Relaxed structures: In0.25Ga0.75N/Al0.8125Ga0.1875N on GaN(0001)

Each layer is strained to the substrate's lattice, and an alloy is one quasirandom cell.

A superlattice of the two layers (Al19Ga23In6N48), relaxed in r2SCAN:
96
Lattice="6.364 0 0 -3.182 5.5114 0 0 0 31.0952" pbc="T T T"
N 1.698 0.881 0.612
N 4.684 0.885 0.635
N 0.006 3.794 0.632
N 3.19 3.675 0.689
Ga -1.584 4.619 1.319
Ga 1.598 4.614 1.328
In 0.016 1.844 1.365
Ga 3.185 1.834 1.357
N -1.659 4.664 3.268
N 1.677 4.654 3.291
N 3.182 1.835 3.365
N 0.021 1.759 3.46
Ga 4.788 0.921 4.022
Ga 3.203 3.7 3.958
Ga 1.593 0.903 4.058
In -0.004 3.716 4.122
N 3.294 3.737 5.907
N 1.512 0.856 6.044
N 4.871 0.965 5.962
N -0.078 3.627 6.242
Ga 0 1.807 6.781
In 3.193 1.853 6.777
Ga -1.615 4.594 6.788
In 1.649 4.603 6.843
N -0.013 1.818 8.803
N -1.623 4.586 8.784
N 3.178 1.847 8.913
N 1.6 4.587 8.965
Ga 1.586 0.901 9.467
Ga 4.76 0.922 9.521
Ga -0.029 3.673 9.461
Ga 3.191 3.67 9.552
N 1.676 0.863 11.41
N -0.019 3.776 11.425
N 4.672 0.878 11.451
N 3.18 3.662 11.511
Ga -1.602 4.605 12.124
Ga 1.582 4.601 12.109
In 0.002 1.83 12.175
Ga 3.166 1.821 12.151
N 1.671 4.646 14.073
N -1.686 4.652 14.075
N 3.168 1.827 14.156
N -0.002 1.736 14.274
Ga 4.757 0.902 14.833
Ga 3.177 3.682 14.775
Ga 1.591 0.897 14.858
In -0.009 3.71 14.884
N 1.557 0.878 16.836
N 4.796 0.92 16.804
N 3.216 3.691 16.771
N -0.04 3.649 17.003
Al -0.006 1.809 17.449
Ga 3.178 1.833 17.419
Al -1.61 4.587 17.468
Ga 1.608 4.588 17.466
N -0.008 1.813 19.344
N 3.177 1.833 19.38
N -1.613 4.588 19.356
N 1.597 4.588 19.411
Al 1.582 0.91 19.933
Al 4.77 0.915 19.947
Al -0.012 3.66 19.915
Al 3.18 3.665 19.957
N 1.59 0.916 21.815
N 4.767 0.918 21.827
N -0.006 3.667 21.812
N 3.181 3.665 21.834
Al -0.001 1.832 22.39
Al 3.177 1.831 22.404
Al -1.593 4.591 22.39
Al 1.586 4.589 22.389
N 0.003 1.798 24.269
N 3.179 1.834 24.295
N -1.622 4.616 24.269
N 1.62 4.611 24.274
Al 1.587 0.917 24.871
Al 4.776 0.92 24.86
Ga -0.003 3.671 24.88
Al 3.185 3.676 24.852
N 4.815 0.945 26.745
N 3.222 3.701 26.733
N 1.556 0.903 26.767
N -0.031 3.657 26.828
Al 0.004 1.836 27.388
Ga 3.187 1.848 27.359
Al -1.596 4.6 27.372
Ga 1.607 4.6 27.375
N 0.004 1.843 29.292
N 3.19 1.855 29.303
N -1.597 4.598 29.263
N 1.607 4.6 29.32
Al 1.611 0.918 29.842
Al 0.001 3.699 29.849
Al 4.765 0.924 29.861
Al 3.193 3.681 29.879

A superlattice of the two layers (Al21Ga20In7N48), relaxed in r2SCAN:
96
Lattice="6.364 0 0 -3.182 5.5114 0 0 0 31.0952" pbc="T T T"
N 0.019 1.748 0.603
N 1.675 4.643 0.624
N -1.658 4.656 0.604
N 3.179 1.835 0.686
Ga 1.573 0.911 1.334
Ga 4.805 0.926 1.295
Ga 3.203 3.698 1.289
In -0.005 3.671 1.4
N 4.889 0.985 3.234
N 3.294 3.743 3.221
N 1.504 0.874 3.32
N -0.074 3.633 3.519
Ga 0.004 1.82 4.08
In 3.198 1.852 4.053
Ga -1.609 4.609 4.063
In 1.646 4.623 4.117
N -0.006 1.83 6.093
N -1.614 4.6 6.059
N 3.186 1.857 6.19
N 1.607 4.6 6.239
Ga 1.596 0.913 6.746
Ga -0.02 3.689 6.736
Ga 4.765 0.931 6.804
Ga 3.199 3.683 6.824
N 1.687 0.875 8.683
N 4.683 0.889 8.733
N -0.009 3.791 8.693
N 3.189 3.675 8.787
In 0.016 1.848 9.439
Ga 3.175 1.83 9.424
Ga -1.587 4.618 9.394
Ga 1.588 4.611 9.387
N -1.662 4.662 11.339
N 3.173 1.831 11.43
N 1.669 4.647 11.352
N 0.017 1.757 11.531
Ga 3.198 3.697 12.022
Ga 1.588 0.899 12.126
Ga 4.782 0.916 12.079
In -0.009 3.714 12.193
N 4.864 0.96 14.015
N 3.293 3.731 13.972
N 1.51 0.849 14.106
N -0.083 3.621 14.308
Ga -0.006 1.798 14.834
In 3.189 1.846 14.84
Ga -1.618 4.59 14.858
In 1.644 4.601 14.896
N -0.015 1.807 16.849
N -1.621 4.581 16.861
N 3.174 1.828 16.992
N 1.59 4.583 17.03
Al 1.568 0.9 17.471
Al 4.772 0.915 17.515
Al -0.027 3.649 17.455
Al 3.183 3.664 17.525
N 1.576 0.904 19.359
N 4.768 0.916 19.39
N -0.021 3.655 19.354
N 3.183 3.662 19.396
Al -0.006 1.825 19.947
Al 3.17 1.823 19.949
Al -1.598 4.584 19.947
Al 1.579 4.581 19.927
N -0.001 1.79 21.821
N 3.171 1.825 21.841
N -1.627 4.609 21.821
N 1.614 4.602 21.814
Al 1.583 0.909 22.42
Al 4.77 0.91 22.399
Ga -0.007 3.665 22.425
Al 3.178 3.668 22.398
N 1.552 0.893 24.311
N 4.809 0.934 24.283
N 3.217 3.692 24.282
N -0.037 3.649 24.368
Al -0.001 1.826 24.918
Ga 3.183 1.834 24.902
Al -1.598 4.592 24.917
Ga 1.598 4.593 24.919
N 0 1.833 26.81
N 3.185 1.837 26.847
N -1.593 4.592 26.81
N 1.595 4.593 26.867
Al 1.592 0.918 27.387
Al 4.775 0.923 27.404
Al -0.003 3.67 27.396
Al 3.188 3.671 27.405
N 1.601 0.924 29.265
N 4.771 0.927 29.283
N 0.002 3.675 29.289
N 3.189 3.668 29.284
Al 0.01 1.826 29.837
Al -1.595 4.606 29.838
Al 1.605 4.601 29.845
Al 3.181 1.836 29.87
